Relaxed structures: AlGaTe2

Biaxial strain was applied to AlGaTe2 in the (001) plane. Positive strain is tensile. The atoms and the rest of the lattice relaxed, so that the only stress is the imposed one.

AlGaTe2 (P4/nmm), relaxed in r2SCAN (our DFT code):
{"group": "P4/nmm", "origin": 2, "cell": {"a": 4.141, "c": 11.716}, "sites": [["Al", "2c", 0.25, 0.25, 0.1278], ["Ga", "2c", 0.25, 0.25, 0.6233], ["Te", "2c", 0.25, 0.25, 0.3706], ["Te", "2c", 0.25, 0.25, 0.8794]]}

AlGaTe2 (P4/nmm), relaxed in PBEsol (GPAW):
{"group": "P4/nmm", "origin": 2, "cell": {"a": 4.094, "c": 11.602}, "sites": [["Al", "2c", 0.25, 0.25, 0.1273], ["Ga", "2c", 0.25, 0.25, 0.6237], ["Te", "2c", 0.25, 0.25, 0.3715], ["Te", "2c", 0.25, 0.25, 0.8788]]}

AlGaTe2 (P4/nmm), relaxed in HSE06 (our DFT code):
{"group": "P4/nmm", "origin": 2, "cell": {"a": 4.136, "c": 11.603}, "sites": [["Al", "2c", 0.25, 0.25, 0.1281], ["Ga", "2c", 0.25, 0.25, 0.6241], ["Te", "2c", 0.25, 0.25, 0.3701], ["Te", "2c", 0.25, 0.25, 0.8805]]}

AlGaTe2 (P4/nmm), -0.5% biaxial strain in the (001) plane, relaxed in r2SCAN (our DFT code):
{"group": "P4/nmm", "origin": 2, "cell": {"a": 4.12, "c": 11.744}, "sites": [["Al", "2c", 0.25, 0.25, 0.128], ["Ga", "2c", 0.25, 0.25, 0.6231], ["Te", "2c", 0.25, 0.25, 0.3708], ["Te", "2c", 0.25, 0.25, 0.8793]]}

AlGaTe2 (P4/nmm), -0.5% biaxial strain in the (001) plane, relaxed in PBEsol (GPAW):
{"group": "P4/nmm", "origin": 2, "cell": {"a": 4.074, "c": 11.628}, "sites": [["Al", "2c", 0.25, 0.25, 0.1275], ["Ga", "2c", 0.25, 0.25, 0.6236], ["Te", "2c", 0.25, 0.25, 0.3716], ["Te", "2c", 0.25, 0.25, 0.8787]]}

AlGaTe2 (P4/nmm), -0.5% biaxial strain in the (001) plane, relaxed in HSE06 (our DFT code):
{"group": "P4/nmm", "origin": 2, "cell": {"a": 4.115, "c": 11.634}, "sites": [["Al", "2c", 0.25, 0.25, 0.1283], ["Ga", "2c", 0.25, 0.25, 0.6237], ["Te", "2c", 0.25, 0.25, 0.3703], ["Te", "2c", 0.25, 0.25, 0.8802]]}

AlGaTe2 (P4/nmm), -1% biaxial strain in the (001) plane, relaxed in r2SCAN (our DFT code):
{"group": "P4/nmm", "origin": 2, "cell": {"a": 4.099, "c": 11.769}, "sites": [["Al", "2c", 0.25, 0.25, 0.1282], ["Ga", "2c", 0.25, 0.25, 0.623], ["Te", "2c", 0.25, 0.25, 0.371], ["Te", "2c", 0.25, 0.25, 0.8793]]}

AlGaTe2 (P4/nmm), -1% biaxial strain in the (001) plane, relaxed in PBEsol (GPAW):
{"group": "P4/nmm", "origin": 2, "cell": {"a": 4.053, "c": 11.653}, "sites": [["Al", "2c", 0.25, 0.25, 0.1277], ["Ga", "2c", 0.25, 0.25, 0.6235], ["Te", "2c", 0.25, 0.25, 0.3717], ["Te", "2c", 0.25, 0.25, 0.8787]]}

AlGaTe2 (P4/nmm), -1% biaxial strain in the (001) plane, relaxed in HSE06 (our DFT code):
{"group": "P4/nmm", "origin": 2, "cell": {"a": 4.095, "c": 11.657}, "sites": [["Al", "2c", 0.25, 0.25, 0.1285], ["Ga", "2c", 0.25, 0.25, 0.6233], ["Te", "2c", 0.25, 0.25, 0.3704], ["Te", "2c", 0.25, 0.25, 0.88]]}

AlGaTe2 (P4/nmm), -1.5% biaxial strain in the (001) plane, relaxed in r2SCAN (our DFT code):
{"group": "P4/nmm", "origin": 2, "cell": {"a": 4.078, "c": 11.798}, "sites": [["Al", "2c", 0.25, 0.25, 0.1283], ["Ga", "2c", 0.25, 0.25, 0.6228], ["Te", "2c", 0.25, 0.25, 0.3711], ["Te", "2c", 0.25, 0.25, 0.8793]]}

AlGaTe2 (P4/nmm), -1.5% biaxial strain in the (001) plane, relaxed in PBEsol (GPAW):
{"group": "P4/nmm", "origin": 2, "cell": {"a": 4.033, "c": 11.679}, "sites": [["Al", "2c", 0.25, 0.25, 0.1279], ["Ga", "2c", 0.25, 0.25, 0.6233], ["Te", "2c", 0.25, 0.25, 0.3718], ["Te", "2c", 0.25, 0.25, 0.8788]]}

AlGaTe2 (P4/nmm), -1.5% biaxial strain in the (001) plane, relaxed in HSE06 (our DFT code):
{"group": "P4/nmm", "origin": 2, "cell": {"a": 4.074, "c": 11.675}, "sites": [["Al", "2c", 0.25, 0.25, 0.1287], ["Ga", "2c", 0.25, 0.25, 0.623], ["Te", "2c", 0.25, 0.25, 0.3704], ["Te", "2c", 0.25, 0.25, 0.8799]]}

AlGaTe2 (P4/nmm), -1.5% biaxial strain in the (001) plane, other dimensions held, relaxed in r2SCAN (our DFT code):
{"group": "P4/nmm", "origin": 2, "cell": {"a": 4.078, "c": 11.717}, "sites": [["Al", "2c", 0.25, 0.25, 0.1281], ["Ga", "2c", 0.25, 0.25, 0.6229], ["Te", "2c", 0.25, 0.25, 0.3711], ["Te", "2c", 0.25, 0.25, 0.8791]]}

AlGaTe2 (P4/nmm), -1.5% biaxial strain in the (001) plane, other dimensions held, relaxed in PBEsol (GPAW):
{"group": "P4/nmm", "origin": 2, "cell": {"a": 4.033, "c": 11.602}, "sites": [["Al", "2c", 0.25, 0.25, 0.1277], ["Ga", "2c", 0.25, 0.25, 0.6234], ["Te", "2c", 0.25, 0.25, 0.3719], ["Te", "2c", 0.25, 0.25, 0.8787]]}

AlGaTe2 (P4/nmm), -1.5% biaxial strain in the (001) plane, other dimensions held, relaxed in HSE06 (our DFT code):
{"group": "P4/nmm", "origin": 2, "cell": {"a": 4.074, "c": 11.606}, "sites": [["Al", "2c", 0.25, 0.25, 0.1285], ["Ga", "2c", 0.25, 0.25, 0.6232], ["Te", "2c", 0.25, 0.25, 0.3707], ["Te", "2c", 0.25, 0.25, 0.8798]]}
